Relaxed point defects in PdMn4 (Immm)

Each is one defect in a periodic cell, named by the atoms that it adds and removes. Nearby atoms may have rearranged, and its site needn't be the most stable one. Unless it was free, the lattice is the bulk crystal's, which may come from another functional.

One Mn vacancy (Mn59Pd15, net moment 4.6 μB), relaxed in r2SCAN:
74
Lattice="0 10.0753 0 7.6461 -5.0376 7.207 7.6461 5.0376 -7.207" pbc="T T T"
Mn 7.646 5.038 -4.472
Mn 7.646 8.347 -4.404
Mn 7.646 11.804 -4.404
Mn 6.151 3.463 -2.917
Mn 9.141 3.463 -2.917
Mn 6.151 6.613 -2.917
Mn 9.141 6.613 -2.917
Mn 3.113 10.075 -2.927
Mn 6.136 10.075 -2.941
Mn 9.156 10.075 -2.941
Mn 12.179 10.075 -2.927
Mn 4.635 1.721 -1.485
Mn 7.646 1.691 -1.492
Mn 10.657 1.721 -1.485
Mn 4.52 5.038 -1.5
Mn 10.772 5.038 -1.5
Mn 4.635 8.354 -1.485
Mn 7.646 8.384 -1.492
Mn 10.657 8.354 -1.485
Pd 3.034 3.358 -0.073
Pd 12.259 3.358 -0.073
Pd 6.165 3.468 -0.127
Pd 9.127 3.468 -0.127
Pd 6.165 6.607 -0.127
Pd 9.127 6.607 -0.127
Pd 3.034 6.718 -0.073
Pd 12.259 6.718 -0.073
Pd 3.153 10.075 -0.074
Pd 6.15 10.075 -0.069
Pd 9.142 10.075 -0.069
Pd 12.139 10.075 -0.074
Mn 1.546 1.643 1.335
Mn 13.746 1.643 1.335
Mn 4.644 1.74 1.31
Mn 7.646 1.739 1.321
Mn 10.648 1.74 1.31
Mn 4.554 5.038 1.345
Mn 10.738 5.038 1.345
Mn 4.644 8.335 1.31
Mn 7.646 8.337 1.321
Mn 10.648 8.335 1.31
Mn 1.546 8.432 1.335
Mn 13.746 8.432 1.335
Mn 1.506 5.038 1.35
Mn 7.646 5.038 1.38
Mn 13.787 5.038 1.35
Mn 3.114 0 2.773
Mn 6.141 0 2.78
Mn 9.151 0 2.78
Mn 12.178 0 2.773
Mn 3.024 3.322 2.801
Mn 12.268 3.322 2.801
Mn 6.112 3.399 2.808
Mn 9.18 3.399 2.808
Mn 6.112 6.676 2.808
Mn 9.18 6.676 2.808
Mn 3.024 6.754 2.801
Mn 12.268 6.754 2.801
Mn 4.605 -1.692 4.262
Mn 7.646 -1.718 4.268
Mn 10.687 -1.692 4.262
Mn 4.605 1.692 4.262
Mn 7.646 1.718 4.268
Mn 10.687 1.692 4.262
Mn 7.646 5.038 4.294
Mn 6.094 -3.39 5.726
Mn 9.198 -3.39 5.726
Mn 6.145 0 5.713
Mn 9.147 0 5.713
Mn 6.094 3.39 5.726
Mn 9.198 3.39 5.726
Pd 7.646 -1.712 7.134
Pd 7.646 1.712 7.134
Pd 7.646 5.038 7.136

One Pd vacancy (Mn60Pd14), relaxed in r2SCAN:
74
Lattice="0 10.0753 0 7.6461 -5.0376 7.207 7.6461 5.0376 -7.207" pbc="T T T"
Mn 7.646 8.341 -4.358
Mn 4.631 8.351 -4.356
Mn 10.661 8.351 -4.356
Mn 4.631 11.8 -4.356
Mn 7.646 11.81 -4.358
Mn 10.661 11.8 -4.356
Mn 7.646 5.038 -4.263
Mn 6.1 3.404 -2.854
Mn 9.192 3.404 -2.854
Mn 6.1 6.671 -2.854
Mn 9.192 6.671 -2.854
Mn 3.119 10.075 -2.872
Mn 6.142 10.075 -2.87
Mn 9.15 10.075 -2.87
Mn 12.173 10.075 -2.872
Mn 1.483 1.549 -1.377
Mn 13.809 1.549 -1.377
Mn 4.613 1.694 -1.42
Mn 7.646 1.728 -1.413
Mn 10.68 1.694 -1.42
Mn 1.504 5.038 -1.406
Mn 4.505 5.038 -1.399
Mn 7.646 5.038 -1.403
Mn 10.787 5.038 -1.399
Mn 13.788 5.038 -1.406
Mn 7.646 8.347 -1.413
Mn 4.613 8.381 -1.42
Mn 10.68 8.381 -1.42
Mn 1.483 8.526 -1.377
Mn 13.809 8.526 -1.377
Pd 3.159 0 0.001
Pd 6.166 0 0.001
Pd 9.127 0 0.001
Pd 12.133 0 0.001
Pd 0 3.308 0
Pd 2.986 3.293 0
Pd 12.307 3.293 0
Pd 6.082 3.399 0
Pd 9.21 3.399 0
Pd 6.082 6.677 0
Pd 9.21 6.677 0
Pd 0 6.767 0
Pd 2.986 6.782 0
Pd 12.307 6.782 0
Mn 1.483 1.549 1.378
Mn 13.809 1.549 1.378
Mn 4.613 1.695 1.421
Mn 7.646 1.728 1.414
Mn 10.68 1.695 1.421
Mn 1.504 5.038 1.407
Mn 4.505 5.038 1.4
Mn 7.646 5.038 1.404
Mn 10.787 5.038 1.4
Mn 13.788 5.038 1.407
Mn 7.646 8.347 1.414
Mn 4.613 8.381 1.421
Mn 10.68 8.381 1.421
Mn 1.483 8.526 1.378
Mn 13.809 8.526 1.378
Mn 3.119 0 2.873
Mn 6.142 0 2.871
Mn 9.15 0 2.871
Mn 12.173 0 2.873
Mn 6.1 3.404 2.855
Mn 9.192 3.404 2.855
Mn 6.1 6.671 2.855
Mn 9.192 6.671 2.855
Mn 7.646 5.038 4.264
Mn 4.631 -1.725 4.357
Mn 7.646 -1.735 4.359
Mn 10.661 -1.725 4.357
Mn 4.631 1.725 4.357
Mn 7.646 1.735 4.359
Mn 10.661 1.725 4.357
